Relaxed structures from a DFT study of SiH2(NHtBu)2 adsorbed on dried amorphous SiO2, with strained, exposed Si and 1.4 free OH per nm²

They can include metastable forms and reference structures, such as a clean host or a free molecule. Learned potentials proposed many of the starting structures, and made any amorphous part.

A slab (C8H30N2O58Si30), relaxed in r2SCAN+rVV10 with the first 34 atoms held:
128
Lattice="12.0481 0 0 -0.1842 12.0409 0 0 0 34" pbc="T T F"
H 6.495 8.504 5
H 1.397 2.37 5.221
H 5.891 4.253 5.189
H 11.44 11.547 5.236
O 0.269 11.591 5.618
O 0.771 2.226 5.933
O 8.161 3.645 6.092
H 10.633 4.226 6.212
Si 6.606 3.958 6.436
Si 6.571 8.685 6.449
Si 0.771 0.764 6.654
O 7.192 10.182 6.744
H 2.94 4.14 6.884
Si 9.444 3.98 7.027
O 5.941 2.668 7.147
O 7.549 7.546 7.092
O 5.076 8.57 7.086
O 2.237 0.405 7.21
O 6.488 5.182 7.481
O 9.145 0.083 7.704
O 11.695 0.874 7.784
O 9.067 5.368 7.81
O 3.884 10.753 7.875
O 9.703 2.679 7.951
Si 7.654 6.183 7.968
Si 7.948 10.878 8
Si 3.326 0.06 8.346
Si 10.2 1.178 8.301
Si 4.285 9.267 8.312
O 8.806 9.659 8.647
O 2.967 8.441 8.835
O 6.863 11.426 9.101
O 5.329 9.28 9.562
O 2.308 11.819 9.685
Si 2.982 4.278 8.366
O 3.053 5.872 8.542
Si 5.353 2.5 8.63
O 4.488 1.14 8.658
O 4.348 3.692 9.015
O 1.754 3.607 9.216
O 7.378 6.427 9.543
O 6.671 2.634 9.553
Si 2.861 7.04 9.613
O 10.41 1.045 9.881
Si 9.171 9.524 10.245
O 1.418 6.796 10.316
O 10.652 10.072 10.554
O 9.204 3.199 10.707
O 4.107 7.121 10.664
Si 7.119 11.619 10.687
Si 7.716 2.548 10.76
Si 1.376 3.279 10.775
O 9.027 8.003 10.776
O 11.827 3.067 10.906
O 8.061 0.977 10.954
Si 10.474 2.191 11.025
Si 7.736 7.043 10.989
Si 5.047 8.428 10.952
O 8.081 10.392 11.082
Si 2.053 0.278 11.168
O 2.131 1.912 11.252
O 6.458 7.9 11.526
O 0.342 11.878 11.466
O 1.792 4.59 11.681
O 5.851 11.788 11.687
Si 1.226 6.126 11.787
Si 11.373 10.679 11.882
O 4.301 9.364 12.027
O 6.992 3.134 12.06
O 8.046 5.913 12.104
O 2.847 11.629 12.269
O 10.367 1.441 12.432
O 11.765 6.062 12.388
O 0.301 9.486 12.428
O 1.975 7.24 12.737
O 10.227 11.141 12.941
Si 3.622 10.426 13.04
Si 6.303 0.031 13.306
Si 9.445 0.441 13.439
Si 1.218 8.551 13.381
O 7.723 11.695 13.51
Si 7.371 2.747 13.586
Si 8.225 5.756 13.714
O 6.18 1.591 13.871
O 2.469 9.543 13.876
O 4.866 11.142 13.9
O 8.705 1.955 13.976
Si 11.396 6.343 13.967
O 9.776 6.114 14.097
O 7.67 4.264 14.211
H 11.918 2.021 14.338
H 6.457 6.989 14.299
O 0.063 7.807 14.331
O 7.381 6.877 14.533
H 9.499 9.701 14.492
H -0.103 10.807 14.612
O 0.041 5.298 14.986
N 10.064 0.368 15.272
H 11.524 4.573 15.328
H 9.601 3.498 15.364
C 9.378 9.951 15.541
Si 11.169 1.836 15.588
H 9.186 0.644 15.719
H 8.329 10.196 15.719
C 11.754 10.788 15.681
N 10.333 3.267 16.033
H -0.061 9.788 16.046
C 10.292 11.094 15.978
H 9.624 9.068 16.135
H 0.382 11.489 16.171
H 8.567 5.215 16.638
H 0.017 1.473 16.695
H 10.213 5.791 16.95
H 7.935 2.82 17.203
C 9.422 5.132 17.311
C 9.913 3.689 17.401
C 10.096 11.298 17.481
H 9.043 11.469 17.719
H 10.873 0.084 17.874
C 8.774 2.798 17.903
H 9.109 1.765 18.017
H 11.941 4.201 17.959
H 10.408 10.391 18.001
H 9.105 5.478 18.297
C 11.103 3.622 18.352
H 11.438 2.598 18.52
H 8.412 3.139 18.876
H 10.819 4.039 19.32

A slab (C8H30N2O58Si30), relaxed in r2SCAN+rVV10 with the first 34 atoms held:
128
Lattice="12.0481 0 0 -0.1842 12.0409 0 0 0 34" pbc="T T F"
H 6.495 8.504 5
H 1.397 2.37 5.221
H 5.891 4.253 5.189
H 11.44 11.547 5.236
O 0.269 11.591 5.618
O 0.771 2.226 5.933
O 8.161 3.645 6.092
H 10.633 4.226 6.212
Si 6.606 3.958 6.436
Si 6.571 8.685 6.449
Si 0.771 0.764 6.654
O 7.192 10.182 6.744
H 2.94 4.14 6.884
Si 9.444 3.98 7.027
O 5.941 2.668 7.147
O 7.549 7.546 7.092
O 5.076 8.57 7.086
O 2.237 0.405 7.21
O 6.488 5.182 7.481
O 9.145 0.083 7.704
O 11.695 0.874 7.784
O 9.067 5.368 7.81
O 3.884 10.753 7.875
O 9.703 2.679 7.951
Si 7.654 6.183 7.968
Si 7.948 10.878 8
Si 3.326 0.06 8.346
Si 10.2 1.178 8.301
Si 4.285 9.267 8.312
O 8.806 9.659 8.647
O 2.967 8.441 8.835
O 6.863 11.426 9.101
O 5.329 9.28 9.562
O 2.308 11.819 9.685
Si 2.984 4.28 8.366
O 3.06 5.875 8.542
Si 5.354 2.499 8.631
O 4.487 1.14 8.656
O 4.348 3.691 9.014
O 1.756 3.619 9.223
O 7.363 6.431 9.539
O 6.664 2.629 9.564
Si 2.863 7.041 9.613
O 10.411 1.046 9.883
Si 9.164 9.521 10.244
O 1.418 6.8 10.31
O 10.645 10.065 10.547
O 9.199 3.2 10.696
O 4.107 7.124 10.668
Si 7.117 11.617 10.688
Si 7.715 2.543 10.767
Si 1.365 3.288 10.777
O 9.022 7.998 10.77
O 11.817 3.076 10.9
O 8.07 0.971 10.952
Si 10.467 2.196 11.023
Si 7.737 7.036 10.984
Si 5.046 8.43 10.955
O 8.064 10.377 11.078
Si 2.038 0.28 11.161
O 2.115 1.917 11.257
O 0.32 11.886 11.433
O 6.458 7.893 11.542
O 1.755 4.602 11.695
O 5.84 11.799 11.677
Si 1.199 6.144 11.782
Si 11.354 10.687 11.874
O 4.299 9.368 12.028
O 7.012 3.123 12.077
O 8.062 5.903 12.087
O 2.824 11.629 12.269
O 11.722 6.113 12.352
O 0.303 9.514 12.423
O 10.369 1.477 12.452
O 1.944 7.251 12.742
O 10.2 11.142 12.921
Si 3.612 10.431 13.038
Si 6.295 0.043 13.296
Si 1.201 8.571 13.38
Si 9.431 0.476 13.451
O 7.717 11.692 13.478
Si 7.377 2.749 13.615
H 0.283 0.827 13.659
Si 8.202 5.741 13.704
O 6.169 1.595 13.867
Si 11.363 6.394 13.935
H 6.715 7.379 13.878
O 2.461 9.55 13.878
O 4.857 11.15 13.891
O 8.692 1.938 14.027
O 9.76 6.104 14.104
O 7.66 4.267 14.218
O 0.019 7.854 14.321
O 7.28 6.852 14.45
H 11.036 2.706 14.598
H 0.433 11.418 14.631
C 0.483 0.461 14.662
O 0.098 5.37 14.924
H 1.423 0.899 15.004
H 11.79 4.48 14.975
N 10.099 0.177 15.215
H 10.166 11.226 15.163
H 9.426 9.236 15.378
H 7.066 9.966 15.478
C 11.425 0.86 15.633
C 11.257 2.372 15.614
H 7.469 0.313 15.884
H 0.149 2.808 15.958
H 9.105 7.749 16.243
H 10.457 2.715 16.269
H 6.625 8.488 16.317
C 9.355 8.802 16.381
Si 8.776 0.234 16.528
C 6.96 9.513 16.467
H 10.336 8.863 16.86
C 11.82 0.374 17.028
H 6.198 10.063 17.021
H 11.706 11.325 17.059
C 8.285 9.508 17.22
H 0.756 0.778 17.269
H 9.061 1.433 17.334
N 8.692 10.902 17.523
H 11.133 0.711 17.805
H 9.394 10.926 18.25
H 7.821 7.749 18.391
C 8.12 8.785 18.555
H 9.061 8.779 19.112
H 7.361 9.277 19.165

A slab (C8H30N2O58Si30), relaxed in r2SCAN+rVV10 with the first 34 atoms held:
128
Lattice="12.0481 0 0 -0.1842 12.0409 0 0 0 34" pbc="T T F"
H 6.495 8.504 5
H 1.397 2.37 5.221
H 5.891 4.253 5.189
H 11.44 11.547 5.236
O 0.269 11.591 5.618
O 0.771 2.226 5.933
O 8.161 3.645 6.092
H 10.633 4.226 6.212
Si 6.606 3.958 6.436
Si 6.571 8.685 6.449
Si 0.771 0.764 6.654
O 7.192 10.182 6.744
H 2.94 4.14 6.884
Si 9.444 3.98 7.027
O 5.941 2.668 7.147
O 7.549 7.546 7.092
O 5.076 8.57 7.086
O 2.237 0.405 7.21
O 6.488 5.182 7.481
O 9.145 0.083 7.704
O 11.695 0.874 7.784
O 9.067 5.368 7.81
O 3.884 10.753 7.875
O 9.703 2.679 7.951
Si 7.654 6.183 7.968
Si 7.948 10.878 8
Si 3.326 0.06 8.346
Si 10.2 1.178 8.301
Si 4.285 9.267 8.312
O 8.806 9.659 8.647
O 2.967 8.441 8.835
O 6.863 11.426 9.101
O 5.329 9.28 9.562
O 2.308 11.819 9.685
Si 2.982 4.28 8.367
O 3.055 5.874 8.546
Si 5.355 2.5 8.632
O 4.488 1.14 8.658
O 4.346 3.69 9.015
O 1.754 3.62 9.227
O 7.372 6.421 9.544
O 6.664 2.638 9.568
Si 2.861 7.043 9.615
O 10.415 1.049 9.882
Si 9.155 9.512 10.245
O 1.417 6.802 10.317
O 10.638 10.055 10.543
O 9.204 3.197 10.71
O 4.099 7.128 10.674
Si 7.118 11.619 10.686
Si 7.718 2.541 10.769
Si 1.364 3.288 10.781
O 9.016 7.992 10.776
O 8.076 0.97 10.939
O 11.818 3.076 10.913
Si 10.47 2.188 11.032
Si 7.727 7.033 10.996
Si 5.044 8.433 10.955
O 8.062 10.377 11.08
Si 2.031 0.278 11.157
O 2.112 1.915 11.258
O 0.316 11.871 11.403
O 6.45 7.895 11.53
O 1.762 4.6 11.7
O 5.841 11.812 11.675
Si 1.206 6.144 11.788
Si 11.358 10.672 11.862
O 4.295 9.38 12.022
O 7.013 3.105 12.086
O 8.04 5.909 12.115
O 2.817 11.639 12.275
O 11.731 6.108 12.362
O 0.318 9.502 12.402
O 10.379 1.451 12.452
O 1.952 7.246 12.753
O 10.218 11.117 12.935
Si 3.614 10.441 13.035
Si 6.298 0.052 13.293
Si 1.209 8.575 13.379
Si 9.447 0.459 13.461
O 7.722 11.713 13.468
Si 7.395 2.745 13.623
H 0.423 0.476 13.717
Si 8.211 5.752 13.731
O 6.183 1.595 13.895
Si 11.366 6.402 13.939
O 2.467 9.554 13.878
O 4.857 11.163 13.889
O 8.718 1.945 14.033
O 9.767 6.122 14.109
H 2.378 1.948 14.164
O 7.649 4.271 14.222
H 0.771 2.665 14.285
H 6.444 6.983 14.308
O 0.029 7.856 14.323
O 7.372 6.888 14.532
C 1.744 2.587 14.782
H 2.176 3.587 14.807
O 0.086 5.376 14.943
H 8.479 10.044 14.854
H 11.761 4.495 15.007
Si -0.132 11.98 15.018
N 10.278 0.289 15.183
H -0.029 10.522 15.179
H 10.072 9.558 15.44
H 10.197 1.24 15.551
C 9.14 10.049 15.717
H 7.587 0.209 15.782
N 1.025 0.691 16.187
H 3.656 1.28 16.189
C 1.628 2.04 16.201
C 9.38 11.457 16.251
H 8.672 9.46 16.508
C 8.258 0.107 16.63
H 11.791 3.015 16.671
C 3.028 1.927 16.804
H 3.498 2.91 16.868
H 8.446 1.104 17.037
H 1.118 0.242 17.087
C 0.766 2.968 17.062
H 1.166 3.982 17.087
H 11.162 10.807 17.344
H 7.572 11.558 17.398
C 10.253 11.388 17.506
H 2.981 1.509 17.814
H 10.703 0.342 17.868
H 0.704 2.592 18.087
H 9.687 10.881 18.288

A slab (C8H30N2O58Si30), relaxed in r2SCAN+rVV10 with the first 34 atoms held:
128
Lattice="12.0481 0 0 -0.1842 12.0409 0 0 0 34" pbc="T T F"
H 6.495 8.504 5
H 1.397 2.37 5.221
H 5.891 4.253 5.189
H 11.44 11.547 5.236
O 0.269 11.591 5.618
O 0.771 2.226 5.933
O 8.161 3.645 6.092
H 10.633 4.226 6.212
Si 6.606 3.958 6.436
Si 6.571 8.685 6.449
Si 0.771 0.764 6.654
O 7.192 10.182 6.744
H 2.94 4.14 6.884
Si 9.444 3.98 7.027
O 5.941 2.668 7.147
O 7.549 7.546 7.092
O 5.076 8.57 7.086
O 2.237 0.405 7.21
O 6.488 5.182 7.481
O 9.145 0.083 7.704
O 11.695 0.874 7.784
O 9.067 5.368 7.81
O 3.884 10.753 7.875
O 9.703 2.679 7.951
Si 7.654 6.183 7.968
Si 7.948 10.878 8
Si 3.326 0.06 8.346
Si 10.2 1.178 8.301
Si 4.285 9.267 8.312
O 8.806 9.659 8.647
O 2.967 8.441 8.835
O 6.863 11.426 9.101
O 5.329 9.28 9.562
O 2.308 11.819 9.685
Si 2.927 4.267 8.377
Si 5.342 2.518 8.634
O 3.019 5.86 8.568
O 4.5 1.136 8.662
O 4.293 3.673 9.012
O 1.691 3.596 9.235
O 7.379 6.456 9.532
O 6.633 2.748 9.586
Si 2.863 7.045 9.627
O 10.421 1.023 9.893
Si 9.222 9.546 10.222
O 1.429 6.811 10.348
O 10.752 10.009 10.439
Si 7.732 2.605 10.748
O 9.243 3.206 10.703
O 4.116 7.137 10.672
Si 7.159 11.653 10.671
O 8.05 1.035 10.839
Si 1.345 3.245 10.806
O 9.046 8.04 10.764
Si 7.749 7.093 10.964
Si 5.055 8.445 10.955
Si 10.423 2.119 11.092
O 11.821 2.943 11.057
O 8.191 10.48 11.072
Si 2.085 0.277 11.172
O 2.164 1.906 11.257
O 0.371 11.855 11.45
O 6.482 7.955 11.508
O 1.76 4.567 11.69
O 5.911 11.819 11.697
Si 1.227 6.11 11.803
Si 11.504 10.554 11.769
O 4.34 9.391 12.041
O 7.104 3.178 12.094
O 8.063 5.974 12.069
O 0.464 9.394 12.287
O 2.875 11.637 12.277
O 11.746 6.085 12.354
O 10.123 1.399 12.527
O 2.027 7.162 12.782
O 10.338 10.929 12.834
Si 3.668 10.451 13.057
Si 6.343 0.133 13.3
Si 1.292 8.509 13.369
Si 9.632 0.12 13.47
O 7.787 11.888 13.502
Si 7.226 3.005 13.685
Si 8.134 5.941 13.694
O 6.177 1.692 13.855
Si 11.349 6.378 13.925
O 2.52 9.531 13.877
O 4.914 11.212 13.893
H 0.348 11.898 13.993
O 7.24 4.606 14.136
O 9.728 6.15 14.065
O 0.074 7.816 14.275
O 7.441 7.212 14.422
H 6.487 7.28 14.355
O 8.544 2.52 14.487
O 0.013 5.331 14.94
H 10.986 9.812 14.855
C 0.493 0.238 15.012
H 0.49 1.329 14.962
N 10.083 0.235 15.114
H 11.603 4.505 15.121
H 1.221 11.955 15.517
H 9.292 0.225 15.745
H 10.733 2.892 15.732
C 11.114 10.246 15.84
C 11.129 11.771 15.767
Si 9.267 3.02 15.888
H 8.953 4.454 16.067
H -0.011 9.858 16.276
H 6.136 2.172 16.47
H 10.279 9.907 16.46
H 6.666 3.86 16.673
C 11.389 0.26 17.201
H 11.451 1.349 17.23
C 6.405 2.938 17.2
N 8.726 2.152 17.25
H 9.404 1.59 17.741
H 0.048 11.902 17.688
H 5.524 3.153 17.807
H 10.342 11.961 17.782
H 6.883 0.4 18.075
C 7.551 2.46 18.089
H 8.197 4.462 18.619
C 7.14 1.173 18.802
C 7.896 3.54 19.12
H 7.956 0.801 19.428
H 6.276 1.346 19.446
H 8.722 3.211 19.754
H 7.039 3.76 19.761

The free adsorbate (C8H22N2Si), relaxed in r2SCAN+rVV10:
33
C8H22N2Si
Si 0.446 0.383 -1.313
H 0.194 0.346 -2.785
H 1.913 0.448 -1.105
C 0.771 2.066 1.324
C -0.48 2.406 0.518
C -0.583 3.922 0.346
C -1.722 1.888 1.254
N -0.378 1.796 -0.814
H 0.709 2.511 2.318
H 0.873 0.985 1.445
H 1.666 2.446 0.829
H -1.466 4.183 -0.243
H -0.669 4.419 1.315
H 0.298 4.307 -0.169
H -1.836 2.37 2.227
H -1.643 0.811 1.413
H -2.622 2.085 0.668
H -1.005 2.213 -1.484
C -0.319 -3.171 -1.533
C 0.346 -2.367 -0.408
C 1.861 -2.398 -0.587
C -0.019 -2.983 0.944
N -0.127 -0.975 -0.421
H -1.406 -3.161 -1.418
H -0.077 -2.738 -2.505
H 0.012 -4.212 -1.526
H 2.157 -2.008 -1.563
H 2.356 -1.803 0.182
H 2.219 -3.426 -0.516
H -1.1 -2.944 1.103
H 0.464 -2.433 1.753
H 0.291 -4.029 0.996
H -1.124 -0.937 -0.246
